Relaxed crystal structures

BaCaMgBi2 (Cmc21), relaxed in r2SCAN+rVV10:
{"group": "Cmc2_1", "cell": {"a": 4.859, "b": 18.966, "c": 7.509}, "sites": [["Ba", "4a", 0, 0.1978, 0], ["Ca", "4a", 0, 0.0195, 0.2917], ["Mg", "4a", 0, 0.4067, 0.1185], ["Bi", "4a", 0, 0.1655, 0.5151], ["Bi", "4a", 0, 0.4406, 0.5102]]}

SrCaMgBi2 (Cmc21), relaxed in r2SCAN+rVV10:
{"group": "Cmc2_1", "cell": {"a": 4.798, "b": 18.337, "c": 7.408}, "sites": [["Sr", "4a", 0, 0.1978, 0], ["Ca", "4a", 0, 0.0201, 0.2969], ["Mg", "4a", 0, 0.4035, 0.124], ["Bi", "4a", 0, 0.1715, 0.5178], ["Bi", "4a", 0, 0.4371, 0.5169]]}
